Relaxed surfaces of TeGeSb2Ga2Al2 (P21212)

Miller indices refer to the conventional cell with roughly a = 6.0 Å, b = 12.1 Å, c = 6.0 Å. A slab's termination, or an adsorbate's site, needn't be the most stable one. Unless it was free, the lattice is the bulk crystal's, which may come from another functional.

A (011) slab (8 Al, 8 Ga, 4 Ge, 8 Sb and 4 Te atoms), relaxed in r2SCAN+rVV10:
32
Lattice="6.0501 0 0 0 13.5226 0 0 0 25.1527" pbc="T T F"
Te 0.061 11.431 7.116
Sb 5.878 2.062 8.136
Sb 2.843 8.874 8.187
Al 1.204 13.338 8.396
Ga 4.632 7.243 8.888
Al 4.509 10.859 9.097
Ga 1.064 3.848 9.531
Ge 3.118 12.791 9.807
Ge 0.261 6.076 10.097
Ga 4.434 1.271 10.249
Al 1.645 8.117 10.492
Sb 3.101 3.41 11.141
Sb 0.038 10.141 11.181
Ga 1.791 12.08 11.729
Al 4.682 5.458 11.886
Te 0.075 0.631 12.454
Te 3.1 7.479 12.699
Al 1.657 2.652 13.267
Ga 4.816 9.553 13.423
Sb 0.076 4.7 14.012
Sb 3.063 11.491 13.972
Al 4.67 13.516 14.66
Ga 1.408 6.839 14.903
Ge 3.286 2.034 15.056
Ge 0.093 8.842 15.346
Ga 4.089 4.262 15.622
Al 1.484 10.774 16.055
Ga 1.607 0.867 16.265
Al 4.229 8.295 16.757
Sb 2.853 6.048 17.016
Sb 5.868 12.758 16.965
Te 3.086 10.202 18.037

A (011) slab (8 Al, 8 Ga, 4 Ge, 8 Sb and 4 Te atoms), relaxed in r2SCAN+rVV10 with the first 12 atoms held:
32
Lattice="6.0501 0 0 0 13.5226 0 0 0 24.3238" pbc="T T F"
Sb 3.003 3.381 10.4
Sb 0.022 10.139 10.394
Ga 1.691 12.114 10.925
Al 4.621 5.409 10.951
Te 0 0.658 11.715
Te 3.025 7.452 11.78
Al 1.596 2.701 12.544
Ga 4.717 9.519 12.57
Sb 6.028 4.729 13.094
Sb 3.047 11.493 13.101
Al 4.455 0.092 13.846
Ga 1.334 6.841 13.907
Sb 5.748 1.939 7.347
Sb 3.004 9.104 7.378
Ga 4.637 7.264 7.915
Al 0.646 12.99 7.863
Al 4.68 11.159 8.342
Ga 1.024 3.747 8.671
Ge 2.9 12.801 8.917
Ge 0.225 6.051 9.134
Ga 4.259 1.261 9.442
Al 1.615 8.153 9.558
Ge 3.174 2.076 14.369
Ge 0.024 8.839 14.496
Ga 4.472 4.028 15.079
Al 1.355 10.928 15.185
Ga 1.315 1.566 15.794
Sb 2.815 5.903 15.934
Al 4.098 8.385 15.984
Sb 5.838 12.97 16.074
Te 0.505 3.872 16.883
Te 2.973 10.286 17.187

A (101) slab (12 Al, 12 Ga, 6 Ge, 12 Sb and 6 Te atoms), relaxed in r2SCAN+rVV10 with the first 16 atoms held:
48
Lattice="8.5487 0 0 0 12.099 0 0 0 25.2289" pbc="T T F"
Ga 5.353 10.603 11.414
Al 1.046 4.592 11.517
Sb 3.213 9.073 11.633
Sb 7.493 9.075 11.639
Sb 3.182 3.026 11.664
Sb 7.462 3.024 11.67
Al 1.08 10.641 11.787
Ga 5.321 4.553 11.889
Ge 1.039 0 13.768
Te 5.308 0 13.763
Ga 2.959 1.496 13.804
Al 7.606 1.458 13.806
Te 1.085 6.049 13.815
Ge 5.354 6.049 13.809
Ga 3.434 7.546 13.773
Al 7.336 7.507 13.771
Sb 3.093 2.88 7.121
Sb 7.536 2.861 7.123
Sb 3.303 8.899 7.087
Sb 7.425 8.876 7.092
Ga 1.087 10.026 7.815
Al 5.315 4.01 7.883
Ga 1.031 4.282 7.995
Al 5.372 10.308 7.957
Al 3.338 1.54 9.431
Ga 7.244 1.564 9.444
Al 3.07 7.567 9.413
Ga 7.701 7.589 9.431
Te 1.046 0.03 9.515
Ge 5.318 0.064 9.528
Ge 1.087 6.102 9.569
Te 5.358 6.075 9.564
Ga 1.064 10.643 15.717
Al 5.325 4.618 15.813
Sb 7.471 3.06 15.942
Sb 3.205 9.112 15.916
Sb 7.461 9.124 15.891
Sb 3.191 3.046 15.963
Al 5.327 10.718 16.187
Ga 1.064 4.605 16.294
Al 3.413 0.983 17.591
Ga 7.141 1.042 17.588
Al 2.962 7.088 17.583
Ga 7.821 7.152 17.577
Te 5.359 5.993 18.126
Te 1.029 11.97 18.103
Ge 1.066 5.772 18.495
Ge 5.325 11.776 18.454

A (021) slab (12 Al, 12 Ga, 6 Ge, 12 Sb and 6 Te atoms), relaxed in r2SCAN+rVV10:
48
Lattice="6.0501 0 0 0 17.0964 0 0 0 25.1949" pbc="T T F"
Sb 2.971 7.437 6.917
Ge 2.832 11.711 6.866
Sb 2.845 15.982 6.949
Te 3.026 3.262 7.188
Ga 4.028 13.69 7.628
Al 4.094 9.733 7.7
Al 4.159 0.965 7.805
Ga 4.421 5.508 7.889
Ga 1.836 11.647 9.137
Al 1.575 7.399 9.193
Ga 1.45 3.318 9.446
Sb 0.113 9.617 9.366
Te 0.101 13.866 9.412
Al 1.749 16.026 9.406
Sb 0.116 1.042 9.466
Ge 0.174 5.386 9.466
Al 4.725 5.318 11.444
Ga 4.472 0.931 11.53
Sb 3.111 3.204 11.509
Te 3.124 7.518 11.48
Sb 3.122 11.756 11.476
Ge 3.112 16.004 11.477
Al 4.55 14.002 11.608
Ga 4.825 9.735 11.663
Ga 1.8 15.909 13.531
Al 1.525 11.642 13.587
Te 0.099 1.03 13.715
Sb 0.086 5.344 13.685
Ga 1.447 7.617 13.665
Ge 0.087 9.641 13.718
Sb 0.097 13.888 13.719
Al 1.7 3.23 13.75
Ge 3.199 3.162 15.729
Ga 4.475 5.231 15.748
Sb 3.141 7.506 15.729
Al 4.774 9.619 15.789
Te 3.126 11.778 15.783
Sb 3.138 16.027 15.829
Al 4.6 1.149 16.002
Ga 4.861 13.997 16.058
Ga 1.396 3.04 17.306
Al 1.134 7.583 17.39
Al 1.069 15.911 17.495
Ga 1.003 11.955 17.567
Te 0.001 5.286 18.007
Sb 5.87 9.663 18.246
Sb 5.997 1.112 18.278
Ge 5.857 13.934 18.329

A (120) slab (12 Al, 12 Ga, 6 Ge, 12 Sb and 6 Te atoms), relaxed in r2SCAN+rVV10 with the first 16 atoms held:
48
Lattice="6.0395 0 0 0 17.1114 0 0 0 25.2099" pbc="T T F"
Al 3.128 6.437 11.418
Sb 1.514 0.017 11.5
Te 1.473 4.278 11.515
Sb 1.514 8.54 11.53
Al 2.912 10.792 11.495
Ge 1.539 12.834 11.515
Al 2.912 14.876 11.535
Al 3.128 2.119 11.612
Ga 5.883 0.138 13.539
Ga 0.157 12.949 13.516
Sb 4.526 14.987 13.638
Ge 4.501 2.139 13.654
Sb 4.526 6.402 13.67
Te 4.566 10.695 13.654
Ga 5.883 4.14 13.769
Ga 0.157 8.441 13.792
Ge 1.224 0.022 6.867
Sb 1.336 4.295 6.907
Sb 1.237 12.902 6.957
Te 1.404 8.528 7.168
Al 2.485 1.999 7.661
Al 2.469 15.178 7.661
Al 2.746 6.291 7.825
Al 2.585 10.825 7.762
Ga 0.255 0.125 9.139
Ga 5.938 4.374 9.14
Sb 4.537 2.14 9.345
Ge 4.577 6.381 9.405
Sb 4.591 10.717 9.42
Ga 0.224 12.804 9.448
Te 4.558 14.989 9.379
Ga 5.89 8.419 9.468
Ge 1.623 8.59 15.75
Al 3.199 2.11 15.766
Sb 1.588 4.245 15.765
Al 2.947 6.526 15.817
Sb 1.517 12.856 15.789
Te 1.507 17.102 15.752
Al 2.978 10.639 15.915
Al 3.198 14.937 15.978
Ga 5.83 8.765 17.283
Ga 5.636 4.118 17.414
Ga 5.486 12.967 17.429
Ga 5.444 16.891 17.517
Te 4.504 6.464 18.016
Sb 4.279 2.074 18.24
Sb 4.353 10.686 18.211
Ge 4.249 14.917 18.258
